Relaxed structures from a DFT study of an adlayer of atomic Al on W(110)

They can include metastable forms and reference structures, such as a clean host or a free molecule. Learned potentials proposed many of the starting structures, and made any amorphous part.

A slab (AlW64), relaxed in rev-vdW-DF2 with the first 32 atoms held:
65
Lattice="10.9878 0 0 -3.6626 10.3594 0 0 0 22.5" pbc="T T F"
W 0 0 6
W 2.747 0 6
W 5.494 0 6
W 8.241 0 6
W -0.916 2.59 6
W 1.831 2.59 6
W 4.578 2.59 6
W 7.325 2.59 6
W -1.831 5.18 6
W 0.916 5.18 6
W 3.663 5.18 6
W 6.41 5.18 6
W -2.747 7.769 6
W 0 7.769 6
W 2.747 7.769 6
W 5.494 7.769 6
W 0.916 1.295 8.243
W 3.663 1.295 8.243
W 6.41 1.295 8.243
W 9.156 1.295 8.243
W 0 3.885 8.243
W 2.747 3.885 8.243
W 5.494 3.885 8.243
W 8.241 3.885 8.243
W -0.916 6.475 8.243
W 1.831 6.475 8.243
W 4.578 6.475 8.243
W 7.325 6.475 8.243
W -1.831 9.064 8.243
W 0.916 9.064 8.243
W 3.663 9.064 8.243
W 6.41 9.064 8.243
W 5.484 0.007 10.496
W 8.234 0.002 10.491
W 1.83 2.59 10.484
W 4.581 2.591 10.489
W 7.324 2.59 10.489
W 10.067 2.589 10.489
W -1.822 5.173 10.496
W 0.914 5.184 10.489
W 3.668 5.189 10.472
W 6.415 5.179 10.491
W -2.744 7.764 10.491
W -0.001 7.77 10.489
W 2.743 7.775 10.491
W 5.493 7.77 10.493
W -0.916 10.356 10.489
W 7.318 10.35 10.472
W 0.876 1.241 12.649
W 2.784 3.94 12.649
W 4.58 6.479 12.647
W 6.406 9.061 12.647
W 3.64 1.31 12.714
W 6.397 1.295 12.661
W 9.132 1.299 12.658
W 0.02 3.87 12.715
W 5.516 3.882 12.658
W 8.251 3.886 12.661
W -0.914 6.465 12.661
W 1.819 6.496 12.658
W 7.326 6.474 12.662
W -1.822 9.044 12.658
W 0.911 9.075 12.662
W 3.659 9.066 12.662
Al 1.828 2.592 14.629

A slab (Al4W64), relaxed in rev-vdW-DF2 with the first 32 atoms held:
68
Lattice="10.9878 0 0 -3.6626 10.3594 0 0 0 22.5" pbc="T T F"
W 0 0 6
W 2.747 0 6
W 5.494 0 6
W 8.241 0 6
W -0.916 2.59 6
W 1.831 2.59 6
W 4.578 2.59 6
W 7.325 2.59 6
W -1.831 5.18 6
W 0.916 5.18 6
W 3.663 5.18 6
W 6.41 5.18 6
W -2.747 7.769 6
W 0 7.769 6
W 2.747 7.769 6
W 5.494 7.769 6
W 0.916 1.295 8.243
W 3.663 1.295 8.243
W 6.41 1.295 8.243
W 9.156 1.295 8.243
W 0 3.885 8.243
W 2.747 3.885 8.243
W 5.494 3.885 8.243
W 8.241 3.885 8.243
W -0.916 6.475 8.243
W 1.831 6.475 8.243
W 4.578 6.475 8.243
W 7.325 6.475 8.243
W -1.831 9.064 8.243
W 0.916 9.064 8.243
W 3.663 9.064 8.243
W 6.41 9.064 8.243
W 2.747 0 10.491
W 8.241 0.001 10.486
W 10.976 0.03 10.482
W 1.831 2.59 10.491
W 4.59 2.562 10.482
W 7.325 2.591 10.486
W 10.06 2.619 10.482
W 0.916 5.18 10.491
W 3.675 5.151 10.483
W 6.41 5.18 10.486
W 9.145 5.209 10.482
W 2.759 7.741 10.483
W 0 7.77 10.491
W 5.494 7.77 10.486
W 8.229 7.799 10.483
W 1.844 10.331 10.482
W 6.381 1.187 12.693
W 0.928 1.317 12.653
W 3.651 1.275 12.652
W 9.186 1.405 12.693
W 5.465 3.777 12.693
W 0.012 3.907 12.653
W 2.736 3.865 12.652
W 8.27 3.994 12.693
W 4.55 6.367 12.693
W -0.903 6.497 12.653
W 1.82 6.455 12.652
W 7.355 6.584 12.693
W 0.904 9.045 12.652
W 3.634 8.957 12.693
W -1.819 9.086 12.653
W 6.439 9.174 12.693
Al 8.242 0.001 14.728
Al 7.323 2.592 14.728
Al 6.406 5.182 14.728
Al 5.494 7.771 14.729

A slab (Al4W64), relaxed in rev-vdW-DF2 with the first 32 atoms held:
68
Lattice="10.9878 0 0 -3.6626 10.3594 0 0 0 22.5" pbc="T T F"
W 0 0 6
W 2.747 0 6
W 5.494 0 6
W 8.241 0 6
W -0.916 2.59 6
W 1.831 2.59 6
W 4.578 2.59 6
W 7.325 2.59 6
W -1.831 5.18 6
W 0.916 5.18 6
W 3.663 5.18 6
W 6.41 5.18 6
W -2.747 7.769 6
W 0 7.769 6
W 2.747 7.769 6
W 5.494 7.769 6
W 0.916 1.295 8.243
W 3.663 1.295 8.243
W 6.41 1.295 8.243
W 9.156 1.295 8.243
W 0 3.885 8.243
W 2.747 3.885 8.243
W 5.494 3.885 8.243
W 8.241 3.885 8.243
W -0.916 6.475 8.243
W 1.831 6.475 8.243
W 4.578 6.475 8.243
W 7.325 6.475 8.243
W -1.831 9.064 8.243
W 0.916 9.064 8.243
W 3.663 9.064 8.243
W 6.41 9.064 8.243
W 0.009 0.013 10.465
W 2.758 0.013 10.478
W 8.242 -0.001 10.489
W -0.907 2.605 10.478
W 1.844 2.608 10.462
W 4.6 2.574 10.503
W 7.341 2.579 10.507
W 0.894 5.195 10.503
W 3.65 5.162 10.462
W 6.401 5.165 10.478
W 9.14 5.19 10.507
W -2.748 7.77 10.489
W -0.015 7.781 10.507
W 2.736 7.756 10.478
W 5.485 7.757 10.465
W 1.847 10.348 10.507
W 0.967 1.368 12.635
W 2.747 3.885 12.633
W 4.526 6.401 12.635
W 6.41 9.064 12.581
W 3.701 1.291 12.658
W 6.462 1.258 12.734
W 9.231 1.338 12.72
W 5.51 3.849 12.658
W -0.016 3.92 12.658
W 8.241 3.885 12.657
W 7.25 6.431 12.72
W -0.968 6.512 12.734
W 1.792 6.478 12.658
W 3.647 8.979 12.72
W -1.815 9.149 12.72
W 0.916 9.064 12.657
Al 0.029 0.04 14.693
Al 5.465 7.729 14.693
Al 8.214 7.788 14.772
Al 4.606 10.34 14.771

A slab (Al4W64), relaxed in rev-vdW-DF2 with the first 32 atoms held:
68
Lattice="10.9878 0 0 -3.6626 10.3594 0 0 0 22.5" pbc="T T F"
W 0 0 6
W 2.747 0 6
W 5.494 0 6
W 8.241 0 6
W -0.916 2.59 6
W 1.831 2.59 6
W 4.578 2.59 6
W 7.325 2.59 6
W -1.831 5.18 6
W 0.916 5.18 6
W 3.663 5.18 6
W 6.41 5.18 6
W -2.747 7.769 6
W 0 7.769 6
W 2.747 7.769 6
W 5.494 7.769 6
W 0.916 1.295 8.243
W 3.663 1.295 8.243
W 6.41 1.295 8.243
W 9.156 1.295 8.243
W 0 3.885 8.243
W 2.747 3.885 8.243
W 5.494 3.885 8.243
W 8.241 3.885 8.243
W -0.916 6.475 8.243
W 1.831 6.475 8.243
W 4.578 6.475 8.243
W 7.325 6.475 8.243
W -1.831 9.064 8.243
W 0.916 9.064 8.243
W 3.663 9.064 8.243
W 6.41 9.064 8.243
W 5.48 0.009 10.496
W 1.841 2.596 10.465
W 4.576 2.597 10.5
W 7.327 2.583 10.5
W 10.063 2.583 10.465
W -1.829 5.183 10.489
W 0.929 5.193 10.471
W 3.67 5.191 10.486
W 6.423 5.171 10.496
W -2.74 7.762 10.504
W -0.007 7.777 10.504
W 2.746 7.786 10.478
W 5.495 7.753 10.478
W 4.571 10.348 10.486
W 7.312 10.346 10.471
W -0.917 10.356 10.489
W 0.924 1.304 12.611
W -0.008 3.875 12.611
W 4.594 6.478 12.648
W 3.648 9.061 12.648
W 9.126 1.241 12.716
W 3.663 1.33 12.705
W 6.389 1.301 12.663
W 8.241 3.85 12.705
W 2.778 3.938 12.716
W 5.514 3.878 12.663
W 7.359 6.439 12.666
W -0.901 6.477 12.703
W 1.853 6.518 12.681
W 6.388 9.021 12.681
W -1.845 9.062 12.703
W 0.882 9.1 12.666
Al 10.878 0.101 14.715
Al 1.026 5.078 14.715
Al 1.831 2.507 14.769
Al -0.915 2.672 14.769

A slab (Al4W64), relaxed in rev-vdW-DF2 with the first 32 atoms held:
68
Lattice="10.9878 0 0 -3.6626 10.3594 0 0 0 22.5" pbc="T T F"
W 0 0 6
W 2.747 0 6
W 5.494 0 6
W 8.241 0 6
W -0.916 2.59 6
W 1.831 2.59 6
W 4.578 2.59 6
W 7.325 2.59 6
W -1.831 5.18 6
W 0.916 5.18 6
W 3.663 5.18 6
W 6.41 5.18 6
W -2.747 7.769 6
W 0 7.769 6
W 2.747 7.769 6
W 5.494 7.769 6
W 0.916 1.295 8.243
W 3.663 1.295 8.243
W 6.41 1.295 8.243
W 9.156 1.295 8.243
W 0 3.885 8.243
W 2.747 3.885 8.243
W 5.494 3.885 8.243
W 8.241 3.885 8.243
W -0.916 6.475 8.243
W 1.831 6.475 8.243
W 4.578 6.475 8.243
W 7.325 6.475 8.243
W -1.831 9.064 8.243
W 0.916 9.064 8.243
W 3.663 9.064 8.243
W 6.41 9.064 8.243
W 2.745 0.002 10.5
W 10.977 0.014 10.502
W -0.913 2.607 10.483
W 1.839 2.583 10.497
W 4.577 2.579 10.475
W 7.337 2.593 10.463
W -1.833 5.198 10.482
W 0.924 5.174 10.496
W 3.673 5.171 10.497
W 6.409 5.184 10.487
W 2.748 7.747 10.486
W -0.008 7.758 10.474
W 5.485 7.775 10.507
W 8.23 7.795 10.476
W 1.831 10.339 10.469
W 4.586 10.354 10.482
W 6.408 1.293 12.595
W -0.899 6.48 12.645
W 0.928 1.296 12.66
W 3.668 1.263 12.704
W 9.181 1.382 12.714
W 5.463 3.826 12.673
W 0.015 3.888 12.656
W 2.749 3.86 12.661
W 8.279 3.956 12.683
W 4.607 6.433 12.721
W 1.849 6.455 12.656
W 7.347 6.542 12.666
W 0.877 9.02 12.667
W 3.625 8.998 12.71
W -1.864 9.071 12.651
W 6.375 9.11 12.723
Al 7.346 2.507 14.737
Al 6.56 5.128 14.692
Al 1.959 10.279 14.687
Al 4.648 10.324 14.776

A slab (Al6W64), relaxed in rev-vdW-DF2 with the first 32 atoms held:
70
Lattice="10.9878 0 0 -3.6626 10.3594 0 0 0 22.5" pbc="T T F"
W 0 0 6
W 2.747 0 6
W 5.494 0 6
W 8.241 0 6
W -0.916 2.59 6
W 1.831 2.59 6
W 4.578 2.59 6
W 7.325 2.59 6
W -1.831 5.18 6
W 0.916 5.18 6
W 3.663 5.18 6
W 6.41 5.18 6
W -2.747 7.769 6
W 0 7.769 6
W 2.747 7.769 6
W 5.494 7.769 6
W 0.916 1.295 8.243
W 3.663 1.295 8.243
W 6.41 1.295 8.243
W 9.156 1.295 8.243
W 0 3.885 8.243
W 2.747 3.885 8.243
W 5.494 3.885 8.243
W 8.241 3.885 8.243
W -0.916 6.475 8.243
W 1.831 6.475 8.243
W 4.578 6.475 8.243
W 7.325 6.475 8.243
W -1.831 9.064 8.243
W 0.916 9.064 8.243
W 3.663 9.064 8.243
W 6.41 9.064 8.243
W 8.23 0.01 10.505
W 10.972 0.026 10.494
W 1.829 2.577 10.488
W 4.581 2.567 10.477
W 7.327 2.589 10.493
W 10.061 2.615 10.491
W -1.831 5.208 10.486
W 0.928 5.17 10.51
W 3.661 5.156 10.466
W 6.424 5.187 10.468
W -2.749 7.793 10.486
W 0.011 7.76 10.499
W 2.748 7.754 10.48
W 5.505 7.78 10.466
W -0.921 10.343 10.471
W 1.834 10.339 10.495
W 5.529 3.899 12.613
W 4.58 6.46 12.608
W -1.824 9.076 12.641
W 3.634 1.237 12.659
W 0.91 1.307 12.653
W 9.173 1.376 12.714
W 2.747 3.818 12.735
W 0.007 3.89 12.659
W 8.267 3.971 12.716
W 1.838 6.435 12.703
W -0.9 6.473 12.659
W 7.349 6.567 12.715
W 0.918 9.02 12.666
W 3.622 9.008 12.683
W 6.42 9.139 12.71
W 6.356 1.227 12.758
Al 4.641 2.548 14.724
Al 7.529 2.51 14.83
Al 6.63 5.073 14.827
Al 3.833 5.176 14.774
Al 5.548 7.609 14.784
Al 4.718 10.244 14.767

A slab (Al6W64), relaxed in rev-vdW-DF2 with the first 32 atoms held:
70
Lattice="10.9878 0 0 -3.6626 10.3594 0 0 0 22.5" pbc="T T F"
W 0 0 6
W 2.747 0 6
W 5.494 0 6
W 8.241 0 6
W -0.916 2.59 6
W 1.831 2.59 6
W 4.578 2.59 6
W 7.325 2.59 6
W -1.831 5.18 6
W 0.916 5.18 6
W 3.663 5.18 6
W 6.41 5.18 6
W -2.747 7.769 6
W 0 7.769 6
W 2.747 7.769 6
W 5.494 7.769 6
W 0.916 1.295 8.243
W 3.663 1.295 8.243
W 6.41 1.295 8.243
W 9.156 1.295 8.243
W 0 3.885 8.243
W 2.747 3.885 8.243
W 5.494 3.885 8.243
W 8.241 3.885 8.243
W -0.916 6.475 8.243
W 1.831 6.475 8.243
W 4.578 6.475 8.243
W 7.325 6.475 8.243
W -1.831 9.064 8.243
W 0.916 9.064 8.243
W 3.663 9.064 8.243
W 6.41 9.064 8.243
W 0.004 0.019 10.467
W 2.752 0.019 10.479
W -0.921 2.609 10.499
W 1.827 2.618 10.479
W 4.583 2.562 10.479
W 7.331 2.571 10.499
W 0.898 5.195 10.51
W 3.658 5.161 10.479
W 6.405 5.16 10.467
W 9.153 5.185 10.496
W 2.75 7.749 10.49
W -2.738 7.782 10.464
W -0.003 7.79 10.489
W 5.485 7.757 10.464
W 1.849 10.344 10.509
W 4.582 10.354 10.496
W 3.694 1.294 12.646
W 2.716 3.885 12.646
W 7.323 6.498 12.604
W 6.412 9.04 12.604
W 6.45 1.245 12.73
W 9.22 1.32 12.726
W 0.946 1.368 12.657
W 5.464 3.811 12.657
W -0.04 3.934 12.73
W 8.178 3.859 12.726
W 4.558 6.384 12.7
W 1.823 6.475 12.659
W -0.909 6.567 12.727
W 3.656 8.972 12.727
W 0.924 9.064 12.659
W -1.811 9.155 12.7
Al 0.021 0.009 14.728
Al 6.388 5.171 14.728
Al 8.227 0.012 14.796
Al -1.817 5.168 14.796
Al -2.698 7.75 14.78
Al 5.445 7.789 14.781

A slab (Al6W64), relaxed in rev-vdW-DF2 with the first 32 atoms held:
70
Lattice="10.9878 0 0 -3.6626 10.3594 0 0 0 22.5" pbc="T T F"
W 0 0 6
W 2.747 0 6
W 5.494 0 6
W 8.241 0 6
W -0.916 2.59 6
W 1.831 2.59 6
W 4.578 2.59 6
W 7.325 2.59 6
W -1.831 5.18 6
W 0.916 5.18 6
W 3.663 5.18 6
W 6.41 5.18 6
W -2.747 7.769 6
W 0 7.769 6
W 2.747 7.769 6
W 5.494 7.769 6
W 0.916 1.295 8.243
W 3.663 1.295 8.243
W 6.41 1.295 8.243
W 9.156 1.295 8.243
W 0 3.885 8.243
W 2.747 3.885 8.243
W 5.494 3.885 8.243
W 8.241 3.885 8.243
W -0.916 6.475 8.243
W 1.831 6.475 8.243
W 4.578 6.475 8.243
W 7.325 6.475 8.243
W -1.831 9.064 8.243
W 0.916 9.064 8.243
W 3.663 9.064 8.243
W 6.41 9.064 8.243
W 8.247 0.015 10.467
W 10.978 0.009 10.502
W -0.923 2.61 10.495
W 1.828 2.566 10.471
W 4.573 2.583 10.486
W 7.327 2.608 10.477
W -1.837 5.198 10.491
W 0.921 5.162 10.491
W 3.67 5.173 10.493
W 6.403 5.187 10.493
W 0.007 7.75 10.495
W -2.744 7.793 10.472
W 2.745 7.752 10.477
W 5.498 7.777 10.486
W 1.825 10.345 10.466
W -0.906 10.35 10.502
W 6.388 1.281 12.618
W 3.683 9.079 12.618
W 3.656 1.228 12.705
W 0.927 1.299 12.65
W 9.165 1.376 12.733
W 2.719 3.802 12.662
W 5.426 3.821 12.706
W -0.009 3.888 12.654
W 8.243 3.955 12.717
W 1.829 6.404 12.717
W -0.906 6.471 12.654
W 4.646 6.538 12.707
W 7.353 6.557 12.663
W 0.908 8.983 12.733
W -1.843 9.06 12.65
W 6.417 9.13 12.706
Al 3.605 5.135 14.726
Al 6.471 5.219 14.726
Al 5.502 0.058 14.791
Al 7.301 2.5 14.767
Al 2.781 7.853 14.767
Al 4.586 10.291 14.791

A slab (Al6W64), relaxed in rev-vdW-DF2 with the first 32 atoms held:
70
Lattice="10.9878 0 0 -3.6626 10.3594 0 0 0 22.5" pbc="T T F"
W 0 0 6
W 2.747 0 6
W 5.494 0 6
W 8.241 0 6
W -0.916 2.59 6
W 1.831 2.59 6
W 4.578 2.59 6
W 7.325 2.59 6
W -1.831 5.18 6
W 0.916 5.18 6
W 3.663 5.18 6
W 6.41 5.18 6
W -2.747 7.769 6
W 0 7.769 6
W 2.747 7.769 6
W 5.494 7.769 6
W 0.916 1.295 8.243
W 3.663 1.295 8.243
W 6.41 1.295 8.243
W 9.156 1.295 8.243
W 0 3.885 8.243
W 2.747 3.885 8.243
W 5.494 3.885 8.243
W 8.241 3.885 8.243
W -0.916 6.475 8.243
W 1.831 6.475 8.243
W 4.578 6.475 8.243
W 7.325 6.475 8.243
W -1.831 9.064 8.243
W 0.916 9.064 8.243
W 3.663 9.064 8.243
W 6.41 9.064 8.243
W 8.234 0.019 10.484
W 10.969 0.014 10.509
W 1.824 2.57 10.478
W 4.574 2.581 10.47
W 7.324 2.596 10.489
W 10.055 2.607 10.506
W -1.825 5.199 10.478
W 0.932 5.162 10.506
W 3.663 5.173 10.489
W 6.413 5.189 10.47
W -2.744 7.792 10.47
W 0.017 7.755 10.509
W 2.752 7.75 10.484
W 5.501 7.782 10.478
W -0.919 10.337 10.47
W 1.823 10.347 10.478
W 3.625 1.208 12.647
W 5.492 3.885 12.614
W 7.36 6.561 12.647
W -1.832 9.064 12.636
W 3.663 9.063 12.627
W 0.897 1.301 12.658
W 6.329 1.261 12.702
W 9.144 1.367 12.746
W 2.729 3.8 12.715
W -0.001 3.884 12.659
W 8.257 3.969 12.714
W 1.842 6.401 12.746
W -0.898 6.468 12.659
W 4.657 6.508 12.701
W 0.916 9.006 12.707
W 6.408 9.123 12.707
Al 4.518 2.541 14.72
Al 6.468 5.228 14.721
Al 7.355 2.596 14.806
Al 3.631 5.174 14.806
Al 2.892 7.829 14.773
Al 4.429 10.3 14.773

A slab (Al8W64), relaxed in rev-vdW-DF2 with the first 32 atoms held:
72
Lattice="10.9878 0 0 -3.6626 10.3594 0 0 0 22.5" pbc="T T F"
W 0 0 6
W 2.747 0 6
W 5.494 0 6
W 8.241 0 6
W -0.916 2.59 6
W 1.831 2.59 6
W 4.578 2.59 6
W 7.325 2.59 6
W -1.831 5.18 6
W 0.916 5.18 6
W 3.663 5.18 6
W 6.41 5.18 6
W -2.747 7.769 6
W 0 7.769 6
W 2.747 7.769 6
W 5.494 7.769 6
W 0.916 1.295 8.243
W 3.663 1.295 8.243
W 6.41 1.295 8.243
W 9.156 1.295 8.243
W 0 3.885 8.243
W 2.747 3.885 8.243
W 5.494 3.885 8.243
W 8.241 3.885 8.243
W -0.916 6.475 8.243
W 1.831 6.475 8.243
W 4.578 6.475 8.243
W 7.325 6.475 8.243
W -1.831 9.064 8.243
W 0.916 9.064 8.243
W 3.663 9.064 8.243
W 6.41 9.064 8.243
W -0.007 0.026 10.495
W 8.248 0.017 10.475
W -0.923 2.615 10.495
W 1.839 2.565 10.495
W 4.571 2.573 10.475
W 7.333 2.607 10.475
W -1.839 5.205 10.495
W 0.923 5.154 10.495
W 3.655 5.162 10.475
W 6.417 5.197 10.475
W 0.007 7.745 10.495
W -2.754 7.795 10.495
W 2.74 7.752 10.475
W 5.501 7.786 10.475
W -0.908 10.334 10.495
W 1.824 10.342 10.475
W 6.41 1.294 12.636
W 5.494 3.884 12.636
W 4.579 6.474 12.636
W 3.663 9.063 12.636
W 3.651 1.23 12.726
W 0.916 1.296 12.657
W 9.168 1.361 12.726
W 2.736 3.82 12.726
W 0 3.885 12.657
W 8.252 3.951 12.726
W 1.82 6.409 12.726
W -0.915 6.475 12.657
W 7.337 6.541 12.726
W 0.904 8.999 12.726
W -1.831 9.065 12.657
W 6.421 9.131 12.726
Al 5.346 0.165 14.834
Al 7.464 2.429 14.832
Al 4.431 2.756 14.834
Al 6.549 5.019 14.832
Al 3.516 5.346 14.835
Al 5.633 7.608 14.832
Al 2.6 7.935 14.834
Al 4.717 10.198 14.832

A slab (Al8W64), relaxed in rev-vdW-DF2 with the first 32 atoms held:
72
Lattice="10.9878 0 0 -3.6626 10.3594 0 0 0 22.5" pbc="T T F"
W 0 0 6
W 2.747 0 6
W 5.494 0 6
W 8.241 0 6
W -0.916 2.59 6
W 1.831 2.59 6
W 4.578 2.59 6
W 7.325 2.59 6
W -1.831 5.18 6
W 0.916 5.18 6
W 3.663 5.18 6
W 6.41 5.18 6
W -2.747 7.769 6
W 0 7.769 6
W 2.747 7.769 6
W 5.494 7.769 6
W 0.916 1.295 8.243
W 3.663 1.295 8.243
W 6.41 1.295 8.243
W 9.156 1.295 8.243
W 0 3.885 8.243
W 2.747 3.885 8.243
W 5.494 3.885 8.243
W 8.241 3.885 8.243
W -0.916 6.475 8.243
W 1.831 6.475 8.243
W 4.578 6.475 8.243
W 7.325 6.475 8.243
W -1.831 9.064 8.243
W 0.916 9.064 8.243
W 3.663 9.064 8.243
W 6.41 9.064 8.243
W 5.482 0.005 10.509
W 8.223 0.007 10.487
W 1.834 2.587 10.459
W 4.591 2.584 10.505
W 7.321 2.596 10.514
W 10.07 2.591 10.456
W -1.827 5.181 10.505
W 0.921 5.192 10.488
W 3.673 5.176 10.465
W 6.424 5.182 10.487
W -2.738 7.76 10.511
W -0.001 7.766 10.512
W 2.745 7.768 10.476
W 5.494 7.777 10.461
W -0.923 10.349 10.482
W 7.308 10.352 10.461
W 0.907 1.272 12.621
W 2.751 3.872 12.646
W 4.6 6.489 12.638
W 3.629 1.261 12.711
W 9.147 1.313 12.674
W 0.015 3.874 12.66
W 5.521 3.919 12.716
W 8.245 3.902 12.692
W -0.898 6.484 12.727
W 1.866 6.495 12.713
W 7.363 6.47 12.682
W -1.836 9.049 12.702
W 6.404 9.05 12.673
W 0.893 9.067 12.667
W 3.612 9.063 12.674
W 6.386 1.292 12.801
Al 10.933 0.004 14.78
Al 8.122 0.113 14.813
Al 1.97 2.326 14.812
Al 4.67 2.546 14.813
Al -0.8 2.58 14.821
Al 1.053 5.024 14.798
Al 3.813 5.215 14.809
Al 5.094 7.889 14.791

A slab (Al8W64), relaxed in rev-vdW-DF2 with the first 32 atoms held:
72
Lattice="10.9878 0 0 -3.6626 10.3594 0 0 0 22.5" pbc="T T F"
W 0 0 6
W 2.747 0 6
W 5.494 0 6
W 8.241 0 6
W -0.916 2.59 6
W 1.831 2.59 6
W 4.578 2.59 6
W 7.325 2.59 6
W -1.831 5.18 6
W 0.916 5.18 6
W 3.663 5.18 6
W 6.41 5.18 6
W -2.747 7.769 6
W 0 7.769 6
W 2.747 7.769 6
W 5.494 7.769 6
W 0.916 1.295 8.243
W 3.663 1.295 8.243
W 6.41 1.295 8.243
W 9.156 1.295 8.243
W 0 3.885 8.243
W 2.747 3.885 8.243
W 5.494 3.885 8.243
W 8.241 3.885 8.243
W -0.916 6.475 8.243
W 1.831 6.475 8.243
W 4.578 6.475 8.243
W 7.325 6.475 8.243
W -1.831 9.064 8.243
W 0.916 9.064 8.243
W 3.663 9.064 8.243
W 6.41 9.064 8.243
W 5.485 0.02 10.501
W 1.844 2.591 10.482
W 4.579 2.612 10.487
W 7.329 2.588 10.504
W 10.075 2.572 10.483
W 0.907 5.185 10.455
W 3.659 5.204 10.474
W 6.413 5.179 10.512
W 9.147 5.163 10.489
W -2.738 7.746 10.496
W -0.012 7.777 10.502
W 2.729 7.792 10.481
W 5.49 7.757 10.474
W -3.646 10.345 10.456
W -0.904 10.353 10.514
W 4.586 10.357 10.466
W 0.009 3.855 12.643
W 1.812 6.49 12.635
W 6.414 9.052 12.623
W 0.927 1.271 12.655
W 6.417 1.315 12.665
W 9.142 1.253 12.697
W 3.687 1.367 12.73
W 2.774 3.949 12.676
W 5.505 3.884 12.662
W 8.244 3.859 12.709
W -0.963 6.417 12.707
W 7.299 6.434 12.714
W 4.551 6.459 12.708
W -1.851 9.006 12.736
W 3.669 9.122 12.656
W 0.956 9.136 12.776
Al -0.8 2.54 14.784
Al 1.999 2.585 14.81
Al 0.967 5.132 14.798
Al 2.713 7.775 14.759
Al 5.394 8.007 14.762
Al 7.275 10.251 14.813
Al -0.858 10.35 14.835
Al -0.055 7.675 14.852

A slab (Al8W64), relaxed in rev-vdW-DF2 with the first 32 atoms held:
72
Lattice="10.9878 0 0 -3.6626 10.3594 0 0 0 22.5" pbc="T T F"
W 0 0 6
W 2.747 0 6
W 5.494 0 6
W 8.241 0 6
W -0.916 2.59 6
W 1.831 2.59 6
W 4.578 2.59 6
W 7.325 2.59 6
W -1.831 5.18 6
W 0.916 5.18 6
W 3.663 5.18 6
W 6.41 5.18 6
W -2.747 7.769 6
W 0 7.769 6
W 2.747 7.769 6
W 5.494 7.769 6
W 0.916 1.295 8.243
W 3.663 1.295 8.243
W 6.41 1.295 8.243
W 9.156 1.295 8.243
W 0 3.885 8.243
W 2.747 3.885 8.243
W 5.494 3.885 8.243
W 8.241 3.885 8.243
W -0.916 6.475 8.243
W 1.831 6.475 8.243
W 4.578 6.475 8.243
W 7.325 6.475 8.243
W -1.831 9.064 8.243
W 0.916 9.064 8.243
W 3.663 9.064 8.243
W 6.41 9.064 8.243
W 5.49 0.015 10.489
W -0.909 2.585 10.456
W 1.843 2.591 10.482
W 4.578 2.592 10.508
W 7.32 2.593 10.498
W 0.907 5.183 10.465
W 3.663 5.179 10.477
W 6.407 5.179 10.508
W 9.141 5.178 10.489
W -2.739 7.761 10.517
W -0.013 7.779 10.504
W 2.741 7.777 10.465
W 5.496 7.758 10.482
W -3.648 10.349 10.461
W -0.905 10.355 10.517
W 4.585 10.355 10.456
W 9.155 1.296 12.637
W -0.021 3.865 12.642
W 1.827 6.477 12.63
W 3.674 9.091 12.642
W 0.927 1.279 12.659
W 3.678 1.327 12.718
W 6.408 1.306 12.691
W 2.755 3.927 12.709
W 5.512 3.872 12.672
W 8.229 3.883 12.691
W -0.953 6.428 12.723
W 7.3 6.45 12.718
W 4.541 6.452 12.709
W 0.947 9.115 12.723
W 6.429 9.059 12.659
W -1.81 9.05 12.784
Al 8.327 0 14.781
Al -0.887 2.508 14.781
Al 1.827 2.587 14.806
Al 0.892 5.177 14.78
Al 0.002 7.768 14.815
Al 2.742 7.793 14.78
Al 5.495 7.774 14.806
Al -3.557 10.284 14.827

A slab (Al10W64), relaxed in rev-vdW-DF2 with the first 32 atoms held:
74
Lattice="10.9878 0 0 -3.6626 10.3594 0 0 0 22.5" pbc="T T F"
W 0 0 6
W 2.747 0 6
W 5.494 0 6
W 8.241 0 6
W -0.916 2.59 6
W 1.831 2.59 6
W 4.578 2.59 6
W 7.325 2.59 6
W -1.831 5.18 6
W 0.916 5.18 6
W 3.663 5.18 6
W 6.41 5.18 6
W -2.747 7.769 6
W 0 7.769 6
W 2.747 7.769 6
W 5.494 7.769 6
W 0.916 1.295 8.243
W 3.663 1.295 8.243
W 6.41 1.295 8.243
W 9.156 1.295 8.243
W 0 3.885 8.243
W 2.747 3.885 8.243
W 5.494 3.885 8.243
W 8.241 3.885 8.243
W -0.916 6.475 8.243
W 1.831 6.475 8.243
W 4.578 6.475 8.243
W 7.325 6.475 8.243
W -1.831 9.064 8.243
W 0.916 9.064 8.243
W 3.663 9.064 8.243
W 6.41 9.064 8.243
W 0.004 0 10.495
W 2.754 0.01 10.481
W -0.908 2.59 10.499
W 1.823 2.584 10.491
W 4.58 2.592 10.494
W 7.332 2.589 10.461
W -1.827 5.179 10.494
W 0.911 5.176 10.476
W 3.659 5.186 10.461
W 6.406 5.174 10.503
W -0.002 7.773 10.495
W 2.745 7.777 10.499
W 5.492 7.773 10.494
W 8.233 7.759 10.47
W 1.829 10.349 10.491
W 4.577 10.354 10.476
W 6.407 1.313 12.641
W 2.764 3.888 12.641
W -1.826 9.072 12.639
W 0.893 1.288 12.733
W 3.672 1.308 12.711
W 9.164 1.253 12.687
W 0.01 3.949 12.737
W 5.494 3.884 12.716
W 8.22 3.86 12.666
W 4.561 6.446 12.666
W 7.298 6.436 12.715
W -0.912 6.503 12.696
W 1.789 6.468 12.686
W 0.916 9.041 12.733
W 3.72 9.095 12.738
W 6.435 9.077 12.697
Al 5.504 0.205 14.838
Al 7.525 2.289 14.806
Al -0.808 2.448 14.84
Al 2.019 2.669 14.838
Al 9.105 5.131 14.774
Al 3.31 5.27 14.806
Al 5.464 7.705 14.774
Al 2.576 7.824 14.839
Al -2.674 7.872 14.824
Al -0.986 10.262 14.829
